Relaxed structures: P213 RuSi(100) on I4/mmm Sr4P2O(001)

1 cell of RuSi(100) on 1 of Sr4P2O(001), with [001] along [010]; the film is strained by +2.0% and +2.0% in the plane and −2.0% along its normal. The learned potential PET-MAD placed the film on the substrate, for up to three pairs of terminations. DFT then relaxed up to 6 Å on each side of the interface, with the rest of the substrate held and the rest of the film rigid, and the same atoms of each slab alone.

The interface (3 O, 6 P, 20 Ru, 20 Si and 12 Sr atoms), relaxed in r2SCAN+rVV10:
61
Lattice="4.796 0 0 0 4.796 0 0 0 60.48" pbc="T T F"
Sr 0.003 0.01 7.8
P 2.391 2.393 8.367
O 4.795 4.795 10.393
Sr 2.397 0 10.51
Sr 4.793 2.398 10.513
P 2.398 2.398 12.72
Sr 0 0 13.357
Sr 2.398 2.398 15.748
P 0 0 16.385
Sr 2.398 0 18.539
Sr 0 2.398 18.539
O 2.398 2.398 18.539
P 0 0 20.694
Sr 2.398 2.398 21.33
Sr 0 0 23.722
P 2.398 2.398 24.358
O 0.005 0.009 26.362
Sr 2.405 0.008 26.456
Sr 4.779 2.408 26.473
P 2.313 2.406 28.656
Sr 0.191 0.042 29.247
Ru 2.136 2.499 31.111
Si 2.853 0.084 31.498
Si 4.484 2.4 32.012
Ru 0.536 0.095 32.301
Si 2.024 1.539 33.543
Ru 3.044 3.755 33.566
Si 0.461 3.921 34.469
Ru 4.219 1.352 34.599
Ru 1.823 2.477 35.783
Si 2.836 4.721 35.902
Si 4.414 2.313 36.751
Ru 0.632 0.085 36.883
Ru 3.032 3.729 38.08
Si 2.007 1.507 38.211
Si 0.443 3.898 39.055
Ru 4.221 1.333 39.185
Ru 1.828 2.481 40.384
Si 2.847 4.708 40.514
Si 4.414 2.313 41.357
Ru 0.632 0.085 41.489
Ru 3.032 3.729 42.686
Si 2.007 1.507 42.817
Si 0.443 3.898 43.661
Ru 4.221 1.333 43.792
Ru 1.828 2.481 44.99
Si 2.847 4.708 45.12
Si 4.414 2.313 45.963
Ru 0.632 0.085 46.096
Ru 3.032 3.729 47.292
Si 2.007 1.507 47.423
Si 0.443 3.896 48.258
Ru 4.22 1.349 48.396
Ru 1.839 2.473 49.589
Si 2.867 4.693 49.711
Ru 0.649 0.031 50.589
Si 4.405 2.344 50.574
Ru 2.941 3.788 51.905
Si 2.07 1.489 52.062
Ru 4.478 1.412 52.743
Si 0.489 3.721 52.714

The strained slab of P213 RuSi(100) alone (20 Ru and 20 Si atoms), relaxed in r2SCAN+rVV10:
40
Lattice="4.796 0 0 0 4.796 0 0 0 34.56" pbc="T T F"
Si 2.803 0.012 6.609
Ru 2.079 2.38 6.566
Si 4.473 2.382 7.276
Ru 0.525 0.087 7.474
Si 2.028 1.499 8.764
Ru 3.035 3.787 8.76
Si 0.457 3.947 9.649
Ru 4.216 1.367 9.789
Ru 1.81 2.492 10.969
Si 2.824 4.737 11.099
Si 4.402 2.331 11.944
Ru 0.62 0.104 12.077
Ru 3.021 3.747 13.273
Si 1.996 1.525 13.405
Si 0.432 3.916 14.249
Ru 4.209 1.351 14.379
Ru 1.816 2.499 15.578
Si 2.835 4.726 15.708
Si 4.402 2.331 16.55
Ru 0.62 0.104 16.683
Ru 3.021 3.747 17.88
Si 1.996 1.525 18.011
Si 0.432 3.916 18.855
Ru 4.209 1.351 18.985
Ru 1.816 2.499 20.184
Si 2.835 4.726 20.314
Si 4.402 2.331 21.157
Ru 0.62 0.104 21.289
Ru 3.021 3.747 22.486
Si 1.996 1.525 22.617
Si 0.431 3.914 23.451
Ru 4.209 1.367 23.589
Ru 1.827 2.492 24.782
Si 2.856 4.711 24.904
Ru 0.637 0.049 25.783
Si 4.394 2.362 25.768
Ru 2.93 3.807 27.098
Si 2.059 1.508 27.255
Ru 4.467 1.431 27.936
Si 0.478 3.74 27.908
